Relaxed structures from a DFT study of Al at the coincidence interface of Rh(111) with bcc Ta(110)

They can include metastable forms and reference structures, such as a clean host or a free molecule. Learned potentials proposed many of the starting structures, and made any amorphous part.

A periodic cell (AlRh83Ta40), relaxed in r2SCAN with the first 22 atoms held:
124
Lattice="-4.0309 6.9817 0 -6.7181 -6.9817 0 -1.6862 0.5122 24.852" pbc="T T T"
Ta -6.962 -2.056 20.617
Ta -7.423 0.761 20.642
Ta -2.049 0.761 20.642
Ta -5.618 4.926 20.617
Ta -9.33 -3.496 20.652
Ta -9.821 -0.754 20.651
Ta -4.446 -0.754 20.651
Ta -10.343 2.073 20.652
Ta -4.969 2.073 20.652
Ta -7.986 3.486 20.652
Rh -5.959 -2.443 22.842
Rh -4.616 4.539 22.842
Rh -7.479 -4.71 22.873
Rh -8.701 -2.368 22.888
Rh -7.414 -0.171 22.936
Rh -8.74 2.199 22.877
Rh -3.366 2.199 22.877
Rh -6.136 2.272 22.873
Rh -7.358 4.614 22.888
Rh -6.07 6.811 22.936
Rh -10.134 -0.016 22.974
Rh -4.759 -0.016 22.974
Rh -7.043 -6.052 0.292
Rh -8.357 -3.723 0.293
Rh -5.682 -3.697 0.267
Rh -9.722 -1.395 0.296
Rh -7.067 -1.362 0.311
Rh -4.347 -1.394 0.294
Rh -1.691 -1.361 0.312
Rh -5.701 0.928 0.293
Rh -8.402 0.978 0.313
Rh -3.026 0.979 0.316
Rh -7.014 3.258 0.292
Rh -4.338 3.285 0.268
Rh -7.017 -4.482 2.476
Rh -8.369 -2.158 2.483
Rh -5.686 -2.158 2.482
Rh -2.996 -2.161 2.478
Rh -9.716 0.17 2.483
Rh -7.032 0.175 2.484
Rh -4.343 0.169 2.482
Rh -1.656 0.175 2.483
Rh -8.368 2.508 2.477
Rh -5.674 2.498 2.475
Rh -2.991 2.51 2.48
Rh -4.34 4.825 2.481
Rh -5.667 -5.259 4.67
Rh -7.015 -2.932 4.675
Rh -4.326 -2.933 4.665
Rh -8.357 -0.605 4.676
Rh -5.671 -0.605 4.669
Rh -2.977 -0.607 4.669
Rh -7.011 1.721 4.665
Rh -4.323 1.721 4.668
Rh -1.634 1.722 4.665
Rh -5.666 4.047 4.668
Rh -2.983 4.048 4.671
Rh -4.324 6.375 4.673
Rh -8.336 -3.7 6.845
Rh -4.312 -1.398 6.841
Rh -7.018 3.275 6.838
Rh -6.991 -6.034 6.862
Rh -5.655 -3.717 6.862
Rh -9.682 -1.384 6.873
Rh -6.994 -1.386 6.872
Rh -8.334 0.946 6.871
Rh -5.651 0.946 6.854
Rh -2.956 0.942 6.852
Rh -4.311 3.261 6.858
Rh -5.649 5.587 6.864
Rh -7.012 -4.463 9.046
Rh -6.94 0.147 9.042
Rh -1.565 0.137 9.031
Rh -4.287 0.151 9.015
Rh -5.683 2.517 9.027
Rh -2.94 2.49 9.033
Rh -5.633 -2.183 9.056
Rh -8.339 -2.143 9.082
Rh -2.96 -2.142 9.058
Rh -9.66 0.181 9.064
Rh -8.34 2.495 9.078
Rh -4.292 4.783 9.05
Al -4.402 1.765 10.993
Rh -7.006 -2.897 11.34
Rh -10.904 -0.707 11.259
Rh -5.528 -0.64 11.288
Rh -8.269 -0.53 11.278
Rh -2.893 -0.499 11.257
Rh -7 1.672 11.336
Rh -1.609 1.671 11.276
Rh -9.753 1.759 11.317
Rh -4.217 -2.967 11.352
Rh -2.926 3.906 11.419
Rh -5.65 4.065 11.35
Ta -11.46 0.056 13.539
Ta -3.561 1.393 13.549
Ta -7.915 -4.172 13.563
Ta -5.521 -2.786 13.555
Ta -8.457 -1.452 13.57
Ta -3.117 -1.398 13.563
Ta -6.088 0.062 13.571
Ta -8.923 1.349 13.591
Ta -6.597 2.852 13.565
Ta -4.193 4.232 13.59
Ta -6.4 -4.881 15.941
Ta -9.382 -3.467 15.94
Ta -6.949 -2.095 15.931
Ta -9.92 -0.683 15.925
Ta -4.552 -0.677 15.931
Ta -7.482 0.71 15.943
Ta -2.129 0.722 15.906
Ta -5.056 2.112 15.925
Ta -8.046 3.509 15.933
Ta -5.625 4.9 15.928
Ta -7.849 -4.189 18.282
Ta -5.458 -2.786 18.265
Ta -8.408 -1.391 18.279
Ta -3.038 -1.384 18.277
Ta -11.357 0.009 18.282
Ta -5.973 0.006 18.289
Ta -8.934 1.405 18.286
Ta -3.562 1.418 18.274
Ta -6.505 2.795 18.28
Ta -4.117 4.206 18.263

A slab (AlRh83Ta40), relaxed in r2SCAN with the first 22 atoms held:
124
Lattice="-4.0309 6.9817 0 -6.7181 -6.9817 0 0 0 35.43" pbc="T T F"
Ta -6.312 -4.909 13.519
Ta -3.955 -3.496 13.519
Ta -6.962 -2.056 13.484
Ta -9.821 -0.754 13.518
Ta -4.446 -0.754 13.518
Ta -7.423 0.761 13.509
Ta -2.049 0.761 13.509
Ta -4.969 2.073 13.519
Ta -2.612 3.486 13.519
Ta -5.618 4.926 13.484
Rh -4.709 -4.783 15.744
Rh -7.479 -4.71 15.74
Rh -5.959 -2.443 15.709
Rh -3.366 2.199 15.744
Rh -6.136 2.272 15.74
Rh -4.616 4.539 15.709
Rh -8.701 -2.368 15.755
Rh -3.327 -2.368 15.755
Rh -7.414 -0.171 15.803
Rh -2.039 -0.171 15.803
Rh -10.134 -0.016 15.841
Rh -4.759 -0.016 15.841
Ta -7.837 -4.188 6.5
Ta -5.414 -2.789 6.497
Ta -8.371 -1.394 6.501
Ta -2.997 -1.395 6.501
Ta -5.955 0.002 6.499
Ta -0.58 0.002 6.499
Ta -8.911 1.397 6.504
Ta -3.537 1.396 6.505
Ta -6.493 2.794 6.499
Ta -4.071 4.192 6.497
Ta -6.355 -4.884 8.789
Ta -3.94 -3.489 8.779
Ta -6.897 -2.094 8.786
Ta -9.852 -0.695 8.787
Ta -4.477 -0.695 8.787
Ta -7.429 0.7 8.79
Ta -2.054 0.7 8.79
Ta -5.012 2.097 8.789
Ta -2.596 3.493 8.78
Ta -5.553 4.888 8.787
Ta -7.822 -4.192 11.138
Ta -5.429 -2.787 11.127
Ta -8.379 -1.392 11.138
Ta -3.005 -1.393 11.138
Ta -8.908 1.403 11.143
Ta -3.534 1.403 11.143
Ta -6.478 2.789 11.138
Ta -4.086 4.195 11.127
Ta -5.948 -0.001 11.154
Ta -0.574 -0.001 11.155
Rh -6.081 -5.488 18.034
Rh -7.39 -3.18 17.99
Rh -4.692 -3.206 18.015
Rh -6.056 -0.875 18.02
Rh -8.774 -0.846 18.034
Rh -3.398 -0.845 18.037
Rh -7.411 1.447 18.014
Rh -2.036 1.448 18.015
Rh -4.737 1.494 18.035
Rh -6.047 3.801 17.989
Rh -3.35 3.775 18.015
Rh -4.714 6.106 18.02
Rh -6.059 -3.955 20.201
Rh -7.41 -1.638 20.207
Rh -4.72 -1.639 20.206
Rh -2.034 -1.636 20.21
Rh -8.754 0.694 20.205
Rh -6.066 0.691 20.206
Rh -3.38 0.692 20.214
Rh -0.694 0.69 20.204
Rh -7.399 3.021 20.201
Rh -4.715 3.027 20.203
Rh -2.026 3.021 20.203
Rh -3.375 5.342 20.207
Rh -7.404 -4.735 22.389
Rh -4.717 -4.738 22.394
Rh -8.75 -2.413 22.407
Rh -6.063 -2.416 22.393
Rh -3.376 -2.414 22.399
Rh -10.09 -0.084 22.393
Rh -7.409 -0.083 22.395
Rh -4.723 -0.085 22.4
Rh -2.029 -0.083 22.404
Rh -6.064 2.246 22.392
Rh -3.375 2.244 22.397
Rh -4.719 4.567 22.396
Rh -6.066 -5.516 24.6
Rh -7.408 -3.189 24.606
Rh -4.723 -3.186 24.602
Rh -8.752 -0.859 24.607
Rh -6.054 -0.851 24.583
Rh -3.379 -0.863 24.605
Rh -7.408 1.465 24.603
Rh -4.717 1.472 24.606
Rh -2.034 1.457 24.584
Rh -6.062 3.797 24.606
Rh -3.376 3.796 24.607
Rh -4.729 6.128 24.584
Rh -6.07 -3.964 26.785
Rh -7.418 -1.642 26.782
Rh -4.728 -1.634 26.772
Rh -2.03 -1.625 26.781
Rh -8.756 0.685 26.789
Rh -6.066 0.687 26.777
Rh -3.373 0.69 26.789
Rh -0.694 0.691 26.776
Rh -7.409 3.021 26.781
Rh -4.717 3.021 26.785
Rh -2.036 3.032 26.794
Rh -3.369 5.338 26.794
Rh -7.399 -4.727 28.942
Rh -4.726 -4.742 28.94
Rh -6.048 -2.409 28.934
Rh -3.377 -2.41 28.936
Rh -10.088 -0.083 28.942
Rh -7.416 -0.093 28.936
Rh -4.734 -0.089 28.935
Rh -2.017 -0.072 28.934
Rh -6.058 2.242 28.938
Rh -3.383 2.263 28.945
Rh -4.738 4.554 28.94
Al -8.752 -2.41 28.956

A slab (AlRh83Ta40), relaxed in r2SCAN with the first 22 atoms held:
124
Lattice="-4.0309 6.9817 0 -6.7181 -6.9817 0 0 0 35.43" pbc="T T F"
Ta -6.312 -4.909 13.519
Ta -3.955 -3.496 13.519
Ta -6.962 -2.056 13.484
Ta -9.821 -0.754 13.518
Ta -4.446 -0.754 13.518
Ta -7.423 0.761 13.509
Ta -2.049 0.761 13.509
Ta -4.969 2.073 13.519
Ta -2.612 3.486 13.519
Ta -5.618 4.926 13.484
Rh -4.709 -4.783 15.744
Rh -7.479 -4.71 15.74
Rh -5.959 -2.443 15.709
Rh -3.366 2.199 15.744
Rh -6.136 2.272 15.74
Rh -4.616 4.539 15.709
Rh -8.701 -2.368 15.755
Rh -3.327 -2.368 15.755
Rh -7.414 -0.171 15.803
Rh -2.039 -0.171 15.803
Rh -10.134 -0.016 15.841
Rh -4.759 -0.016 15.841
Ta -7.837 -4.188 6.499
Ta -5.415 -2.79 6.497
Ta -8.372 -1.395 6.501
Ta -2.997 -1.395 6.501
Ta -5.955 0.002 6.499
Ta -0.581 0.001 6.498
Ta -8.912 1.397 6.504
Ta -3.537 1.396 6.504
Ta -6.493 2.794 6.499
Ta -4.071 4.192 6.497
Ta -6.355 -4.884 8.789
Ta -3.94 -3.489 8.779
Ta -6.897 -2.094 8.786
Ta -9.852 -0.695 8.787
Ta -4.477 -0.696 8.787
Ta -7.429 0.7 8.789
Ta -2.054 0.7 8.789
Ta -5.012 2.097 8.788
Ta -2.597 3.492 8.778
Ta -5.553 4.887 8.786
Ta -7.821 -4.192 11.137
Ta -5.429 -2.787 11.127
Ta -8.38 -1.393 11.137
Ta -3.005 -1.392 11.138
Ta -8.908 1.402 11.143
Ta -3.533 1.403 11.142
Ta -6.478 2.789 11.138
Ta -4.086 4.195 11.126
Ta -5.948 -0.001 11.155
Ta -0.574 -0.001 11.154
Rh -6.077 -5.487 18.035
Rh -7.388 -3.179 17.99
Rh -4.691 -3.206 18.015
Rh -6.055 -0.873 18.021
Rh -8.771 -0.844 18.032
Rh -3.397 -0.844 18.033
Rh -7.408 1.447 18.021
Rh -2.034 1.448 18.014
Rh -4.735 1.494 18.035
Rh -6.045 3.802 17.991
Rh -3.347 3.776 18.013
Rh -4.711 6.107 18.019
Rh -6.055 -3.953 20.203
Rh -7.405 -1.639 20.205
Rh -4.716 -1.639 20.203
Rh -2.03 -1.636 20.211
Rh -8.755 0.694 20.213
Rh -6.06 0.694 20.219
Rh -3.373 0.696 20.206
Rh -0.69 0.692 20.204
Rh -7.396 3.022 20.198
Rh -4.71 3.03 20.201
Rh -2.022 3.022 20.201
Rh -3.373 5.342 20.203
Rh -7.401 -4.737 22.393
Rh -4.71 -4.733 22.398
Rh -8.747 -2.411 22.398
Rh -6.056 -2.41 22.397
Rh -3.368 -2.409 22.399
Rh -10.084 -0.078 22.388
Rh -7.402 -0.085 22.396
Rh -4.717 -0.08 22.389
Rh -2.026 -0.085 22.401
Rh -6.059 2.242 22.387
Rh -3.369 2.244 22.4
Rh -4.716 4.572 22.4
Rh -6.056 -5.511 24.603
Rh -7.401 -3.185 24.605
Rh -4.706 -3.179 24.601
Rh -8.746 -0.859 24.601
Rh -6.056 -0.851 24.603
Rh -3.366 -0.861 24.609
Rh -7.399 1.468 24.604
Rh -4.712 1.472 24.609
Rh -2.03 1.462 24.608
Rh -6.058 3.802 24.606
Rh -3.377 3.798 24.607
Rh -4.717 6.123 24.609
Rh -6.05 -3.95 26.779
Rh -7.403 -1.635 26.777
Rh -4.714 -1.64 26.781
Al -2.027 -1.633 26.808
Rh -8.752 0.686 26.774
Rh -6.058 0.697 26.771
Rh -3.357 0.661 26.783
Rh -0.688 0.681 26.784
Rh -7.398 3.034 26.78
Rh -2.033 3.018 26.783
Rh -4.729 3.052 26.78
Rh -3.375 5.357 26.785
Rh -7.398 -4.725 28.923
Rh -4.712 -4.739 28.923
Rh -8.741 -2.415 28.928
Rh -6.054 -2.4 28.93
Rh -3.357 -2.398 28.916
Rh -10.09 -0.08 28.932
Rh -7.401 -0.077 28.92
Rh -4.708 -0.076 28.923
Rh -2.024 -0.097 28.92
Rh -3.374 2.244 28.917
Rh -6.053 2.252 28.92
Rh -4.726 4.589 28.916

A slab (AlRh84Ta40), relaxed in r2SCAN with the first 22 atoms held:
125
Lattice="-4.0309 6.9817 0 -6.7181 -6.9817 0 0 0 35.43" pbc="T T F"
Ta -6.312 -4.909 13.519
Ta -3.955 -3.496 13.519
Ta -6.962 -2.056 13.484
Ta -9.821 -0.754 13.518
Ta -4.446 -0.754 13.518
Ta -7.423 0.761 13.509
Ta -2.049 0.761 13.509
Ta -4.969 2.073 13.519
Ta -2.612 3.486 13.519
Ta -5.618 4.926 13.484
Rh -4.709 -4.783 15.744
Rh -7.479 -4.71 15.74
Rh -5.959 -2.443 15.709
Rh -3.366 2.199 15.744
Rh -6.136 2.272 15.74
Rh -4.616 4.539 15.709
Rh -8.701 -2.368 15.755
Rh -3.327 -2.368 15.755
Rh -7.414 -0.171 15.803
Rh -2.039 -0.171 15.803
Rh -10.134 -0.016 15.841
Rh -4.759 -0.016 15.841
Al -6.346 -4.882 4.569
Ta -5.426 -2.81 6.434
Ta -0.568 0.026 6.434
Ta -7.948 -4.129 6.515
Ta -8.37 -1.399 6.455
Ta -2.996 -1.391 6.463
Ta -5.935 0.017 6.475
Ta -8.8 1.33 6.527
Ta -3.557 1.379 6.482
Ta -6.475 2.816 6.475
Ta -4.092 4.176 6.474
Ta -6.357 -4.886 8.782
Ta -3.938 -3.487 8.77
Ta -6.891 -2.093 8.782
Ta -9.859 -0.7 8.783
Ta -4.471 -0.701 8.772
Ta -7.41 0.685 8.823
Ta -2.057 0.697 8.781
Ta -5.013 2.097 8.802
Ta -2.616 3.504 8.812
Ta -5.562 4.892 8.773
Ta -7.815 -4.197 11.141
Ta -5.43 -2.792 11.125
Ta -8.379 -1.393 11.141
Ta -3.006 -1.393 11.132
Ta -8.915 1.407 11.147
Ta -3.534 1.408 11.148
Ta -6.48 2.785 11.142
Ta -4.096 4.204 11.127
Ta -5.94 -0.009 11.154
Ta -0.574 0.005 11.153
Rh -6.077 -5.488 18.036
Rh -7.388 -3.18 17.99
Rh -4.69 -3.206 18.015
Rh -6.054 -0.876 18.019
Rh -8.771 -0.846 18.034
Rh -3.396 -0.845 18.034
Rh -7.408 1.448 18.016
Rh -2.033 1.448 18.016
Rh -4.734 1.494 18.036
Rh -6.044 3.802 17.99
Rh -3.347 3.775 18.015
Rh -4.71 6.106 18.02
Rh -6.055 -3.955 20.204
Rh -7.404 -1.638 20.207
Rh -4.716 -1.639 20.207
Rh -2.03 -1.638 20.207
Rh -8.75 0.695 20.208
Rh -6.063 0.691 20.208
Rh -3.376 0.694 20.208
Rh -0.689 0.691 20.208
Rh -7.396 3.021 20.202
Rh -4.711 3.027 20.204
Rh -2.021 3.021 20.202
Rh -3.373 5.343 20.207
Rh -7.401 -4.736 22.394
Rh -4.711 -4.738 22.398
Rh -8.745 -2.412 22.4
Rh -6.057 -2.412 22.397
Rh -3.37 -2.412 22.4
Rh -10.088 -0.083 22.398
Rh -7.4 -0.084 22.398
Rh -4.713 -0.083 22.398
Rh -2.026 -0.084 22.398
Rh -6.057 2.245 22.394
Rh -3.368 2.244 22.398
Rh -4.713 4.57 22.397
Rh -6.057 -5.513 24.603
Rh -7.401 -3.186 24.605
Rh -4.714 -3.185 24.605
Rh -8.745 -0.859 24.604
Rh -6.058 -0.858 24.605
Rh -3.37 -0.859 24.604
Rh -7.401 1.468 24.602
Rh -4.714 1.469 24.603
Rh -2.027 1.468 24.603
Rh -6.058 3.796 24.604
Rh -3.37 3.797 24.605
Rh -4.714 6.124 24.605
Rh -6.06 -3.963 26.782
Rh -7.403 -1.636 26.783
Rh -4.716 -1.635 26.782
Rh -2.029 -1.636 26.783
Rh -8.747 0.691 26.783
Rh -6.06 0.692 26.782
Rh -3.372 0.691 26.783
Rh -0.685 0.692 26.782
Rh -7.404 3.019 26.783
Rh -4.716 3.019 26.782
Rh -2.029 3.019 26.783
Rh -3.373 5.346 26.782
Rh -7.4 -4.736 28.934
Rh -4.713 -4.736 28.935
Rh -8.743 -2.409 28.935
Rh -6.056 -2.408 28.935
Rh -3.369 -2.408 28.935
Rh -10.087 -0.081 28.935
Rh -7.4 -0.081 28.935
Rh -4.712 -0.081 28.935
Rh -2.026 -0.081 28.935
Rh -6.057 2.246 28.934
Rh -3.369 2.246 28.935
Rh -4.713 4.573 28.935
